Relaxed structures from a DFT study of CoCp2 adsorbed on bare amorphous InGaZnO4

They can include metastable forms and reference structures, such as a clean host or a free molecule. Learned potentials proposed many of the starting structures, and made any amorphous part.

A slab (C10CoGa12H16In12O51Zn12, net moment 1 μB), relaxed in r2SCAN+rVV10 with the first 49 atoms held:
114
Lattice="10.829 0 0 0.3179 10.7511 0 0 0 32" pbc="T T F"
H 6.159 1.301 5.038
H 9.985 6.903 5
O 6.706 1.677 5.732
H 1.831 8.44 5.737
O 10.09 6.826 5.95
H 6.772 5.285 6.134
O 8.868 9.608 6.05
O 2.513 8.651 6.381
H 3.297 10.146 6.561
Zn 3.717 7.121 6.902
Zn 6.086 3.032 7.03
O 6.423 4.947 6.963
O 2.601 5.678 7.016
In 7.698 0.346 7.124
Zn 0.766 6.134 7.088
Ga 9.493 8.29 7.071
O 3.888 10.652 7.162
O 5.386 7.717 7.442
O 4.489 2.702 8.114
O 0.259 7.92 8.051
O 1.716 3.176 8.243
Zn 1.709 9.127 8.236
Ga 4.83 9.322 8.173
O 7.258 2.042 8.269
In 2.622 1.39 8.402
H 9.552 5.044 8.396
O 10.501 5.272 8.447
O 8.415 7.617 8.45
O 6.345 10.305 8.376
In 3.377 4.463 8.578
In 6.727 6.307 8.645
O 9.246 10.389 8.787
O 0.994 0.127 8.881
O 3.435 8.629 9.243
In 5.629 1.426 9.6
O 8.09 4.944 9.619
O 4.987 5.459 9.582
Ga 10.218 0.599 9.681
O 9.913 2.411 9.734
Zn 8.079 2.971 9.749
In 10.23 7.105 9.838
In 7.68 9.351 9.783
In 0.573 3.853 9.89
O 3.678 0.929 10.12
O 2.184 5.177 10.183
Zn 4.381 7.154 10.381
O 6.287 7.765 10.385
O 6.467 2.804 10.964
Zn 2.419 8.977 10.968
O 6.551 0.059 11.019
O 0.612 8.414 10.997
O 10.438 5.527 11.203
O 8.819 8.291 11.205
Zn 5.695 4.569 11.265
Ga 8.697 5.005 11.418
O 9.991 0.3 11.55
O 1.528 2.489 11.468
Ga 2.942 1.271 11.788
O 3.22 7.318 11.915
Ga 7.114 7.513 12.123
Ga 10.206 9.252 12.061
In 2.336 5.406 12.217
O 7.154 5.657 12.181
O 9.02 3.428 12.329
O 2.888 10.261 12.306
In 10.662 2.06 12.638
O 4.252 4.598 12.59
In 6.399 1.194 12.668
O 4.342 1.696 12.94
O 5.782 8.374 13.267
Zn 3.889 8.486 13.319
O 8.341 7.813 13.594
Ga 4.72 3.34 13.827
O 1.172 4.732 13.834
O 10.674 9.576 13.868
O 6.54 2.891 13.981
Ga 8.282 3.401 14.049
Zn 1.834 10.376 13.961
O 1.33 1.473 14.092
O 7.452 10.634 14.257
Zn 9.007 0.127 14.395
O 9.393 1.958 14.421
Ga 7.025 8.872 14.552
O 2.503 8.708 14.675
Zn 0.8 8.008 14.77
O 8.857 4.929 14.934
H 3.989 0.5 15.01
In 1.969 3.132 15.129
Ga 8.585 6.799 15.126
Ga 10.749 5.037 15.249
O 3.924 3.389 15.43
O 10.439 6.852 15.554
C 4.48 0.183 15.922
O 7.397 7.848 16.037
H 4.335 8.751 16.061
O 0.621 3.901 16.439
C 4.857 9.612 16.456
H 1.132 0.718 16.575
H 5.229 2.126 16.677
C 5.171 1.056 16.815
C 1.635 0.541 17.517
C 5.581 9.672 17.683
Co 3.626 0.123 17.761
H 1.831 9.072 17.756
C 5.658 0.274 17.898
H 2.296 2.595 18.095
C 2.138 10.03 18.149
C 2.257 1.54 18.324
H 5.781 8.832 18.328
H 6.19 0.647 18.759
C 2.872 10.248 19.353
C 2.815 0.896 19.465
H 3.201 9.484 20.04
H 3.378 1.375 20.25

A slab (C10CoGa12H16In12O51Zn12, net moment 1 μB), relaxed in r2SCAN+rVV10 with the first 49 atoms held:
114
Lattice="10.829 0 0 0.3179 10.7511 0 0 0 32" pbc="T T F"
H 6.159 1.301 5.038
H 9.985 6.903 5
O 6.706 1.677 5.732
H 1.831 8.44 5.737
O 10.09 6.826 5.95
H 6.772 5.285 6.134
O 8.868 9.608 6.05
O 2.513 8.651 6.381
H 3.297 10.146 6.561
Zn 3.717 7.121 6.902
Zn 6.086 3.032 7.03
O 6.423 4.947 6.963
O 2.601 5.678 7.016
In 7.698 0.346 7.124
Zn 0.766 6.134 7.088
Ga 9.493 8.29 7.071
O 3.888 10.652 7.162
O 5.386 7.717 7.442
O 4.489 2.702 8.114
O 0.259 7.92 8.051
O 1.716 3.176 8.243
Zn 1.709 9.127 8.236
Ga 4.83 9.322 8.173
O 7.258 2.042 8.269
In 2.622 1.39 8.402
H 9.552 5.044 8.396
O 10.501 5.272 8.447
O 8.415 7.617 8.45
O 6.345 10.305 8.376
In 3.377 4.463 8.578
In 6.727 6.307 8.645
O 9.246 10.389 8.787
O 0.994 0.127 8.881
O 3.435 8.629 9.243
In 5.629 1.426 9.6
O 8.09 4.944 9.619
O 4.987 5.459 9.582
Ga 10.218 0.599 9.681
O 9.913 2.411 9.734
Zn 8.079 2.971 9.749
In 10.23 7.105 9.838
In 7.68 9.351 9.783
In 0.573 3.853 9.89
O 3.678 0.929 10.12
O 2.184 5.177 10.183
Zn 4.381 7.154 10.381
O 6.287 7.765 10.385
O 6.467 2.804 10.964
Zn 2.419 8.977 10.968
O 6.556 0.062 11.007
O 0.61 8.411 10.994
O 10.437 5.531 11.194
O 8.828 8.293 11.187
Zn 5.693 4.551 11.284
O 1.504 2.462 11.423
Ga 8.697 5.012 11.412
O 9.987 0.278 11.521
Ga 2.928 1.262 11.797
O 3.239 7.315 11.921
Ga 7.115 7.513 12.116
Ga 10.209 9.248 12.087
In 2.369 5.402 12.22
O 7.15 5.659 12.165
O 9.026 3.425 12.275
O 2.877 10.254 12.296
In 10.644 2.011 12.614
O 4.256 4.566 12.602
In 6.41 1.149 12.691
O 4.356 1.675 12.904
O 5.796 8.38 13.258
Zn 3.897 8.479 13.36
O 8.36 7.803 13.554
Ga 4.71 3.284 13.841
O 1.219 4.716 13.814
O 6.541 2.883 13.939
O 10.683 9.588 13.865
O 1.363 1.489 14.016
Ga 8.277 3.386 13.991
Zn 1.876 10.393 14.003
O 7.496 10.622 14.242
O 9.372 1.944 14.335
Ga 7.063 8.875 14.527
Zn 9.057 0.099 14.7
O 2.525 8.725 14.685
O 8.856 4.925 14.847
Zn 0.794 8.091 14.86
Ga 8.597 6.782 15.079
In 1.975 3.09 15.158
Ga 10.749 5.021 15.159
O 3.919 3.33 15.438
O 10.448 6.82 15.5
O 7.436 7.845 16.002
O 0.511 3.825 16.35
H 10.595 1.845 16.773
C 9.273 0.022 16.917
C 10.507 0.775 16.943
H 8.287 0.46 17.025
H 1.808 0.1 17.133
C 1.074 10.607 17.13
C 9.927 9.43 17.319
C 0.522 9.313 17.357
H 9.209 8.636 17.462
H 1.077 8.416 17.591
Co 10.692 10.65 18.779
H 10.604 2.461 19.834
H 8.234 1.206 20.092
C 10.457 1.432 20.123
C 9.206 0.773 20.267
C 0.673 0.496 20.44
H 1.731 0.704 20.415
C 9.799 10.161 20.555
H 9.066 9.377 20.667
C 0.391 10.003 20.704
H 0.903 9.078 20.922

A slab (C10CoGa12H16In12O51Zn12, net moment 1 μB), relaxed in r2SCAN+rVV10 with the first 49 atoms held:
114
Lattice="10.829 0 0 0.3179 10.7511 0 0 0 32" pbc="T T F"
H 6.159 1.301 5.038
H 9.985 6.903 5
O 6.706 1.677 5.732
H 1.831 8.44 5.737
O 10.09 6.826 5.95
H 6.772 5.285 6.134
O 8.868 9.608 6.05
O 2.513 8.651 6.381
H 3.297 10.146 6.561
Zn 3.717 7.121 6.902
Zn 6.086 3.032 7.03
O 6.423 4.947 6.963
O 2.601 5.678 7.016
In 7.698 0.346 7.124
Zn 0.766 6.134 7.088
Ga 9.493 8.29 7.071
O 3.888 10.652 7.162
O 5.386 7.717 7.442
O 4.489 2.702 8.114
O 0.259 7.92 8.051
O 1.716 3.176 8.243
Zn 1.709 9.127 8.236
Ga 4.83 9.322 8.173
O 7.258 2.042 8.269
In 2.622 1.39 8.402
H 9.552 5.044 8.396
O 10.501 5.272 8.447
O 8.415 7.617 8.45
O 6.345 10.305 8.376
In 3.377 4.463 8.578
In 6.727 6.307 8.645
O 9.246 10.389 8.787
O 0.994 0.127 8.881
O 3.435 8.629 9.243
In 5.629 1.426 9.6
O 8.09 4.944 9.619
O 4.987 5.459 9.582
Ga 10.218 0.599 9.681
O 9.913 2.411 9.734
Zn 8.079 2.971 9.749
In 10.23 7.105 9.838
In 7.68 9.351 9.783
In 0.573 3.853 9.89
O 3.678 0.929 10.12
O 2.184 5.177 10.183
Zn 4.381 7.154 10.381
O 6.287 7.765 10.385
O 6.467 2.804 10.964
Zn 2.419 8.977 10.968
O 6.556 0.062 11.007
O 0.611 8.41 10.994
O 10.438 5.531 11.194
O 8.827 8.293 11.187
Zn 5.693 4.551 11.284
O 1.504 2.464 11.425
Ga 8.698 5.013 11.411
O 9.988 0.278 11.521
Ga 2.928 1.262 11.797
O 3.239 7.315 11.921
Ga 7.114 7.513 12.116
Ga 10.209 9.248 12.087
In 2.368 5.402 12.22
O 7.15 5.66 12.165
O 9.026 3.426 12.274
O 2.874 10.256 12.295
In 10.644 2.011 12.614
O 4.256 4.568 12.601
In 6.408 1.149 12.692
O 4.355 1.677 12.905
O 5.793 8.378 13.258
Zn 3.895 8.476 13.363
O 8.359 7.804 13.555
Ga 4.711 3.286 13.841
O 1.22 4.719 13.817
O 6.54 2.883 13.939
O 10.682 9.587 13.866
O 1.361 1.49 14.02
Ga 8.276 3.386 13.989
Zn 1.874 10.394 14.002
O 7.491 10.62 14.244
O 9.37 1.942 14.333
Ga 7.058 8.873 14.527
Zn 9.053 0.098 14.694
O 2.523 8.726 14.687
O 8.856 4.924 14.847
Zn 0.793 8.089 14.861
Ga 8.595 6.781 15.079
In 1.977 3.092 15.156
Ga 10.748 5.02 15.16
O 3.921 3.334 15.438
O 10.446 6.819 15.5
O 7.427 7.838 16.001
O 0.511 3.821 16.349
H 10.643 1.818 16.743
C 9.259 0.049 16.914
C 10.52 0.754 16.928
H 8.29 0.526 17.005
C 1.051 10.548 17.137
H 2.112 10.75 17.137
C 9.859 9.452 17.339
C 0.448 9.282 17.386
H 9.111 8.686 17.488
H 0.966 8.367 17.637
Co 10.664 10.674 18.778
H 0.088 2.447 19.79
H 8.383 1.563 19.99
C 10.614 1.456 20.095
C 9.272 0.994 20.208
C 0.669 0.389 20.47
H 1.747 0.437 20.48
C 9.649 10.366 20.533
H 8.806 9.7 20.637
C 11.029 10.002 20.724
H 0.56 9.017 20.975
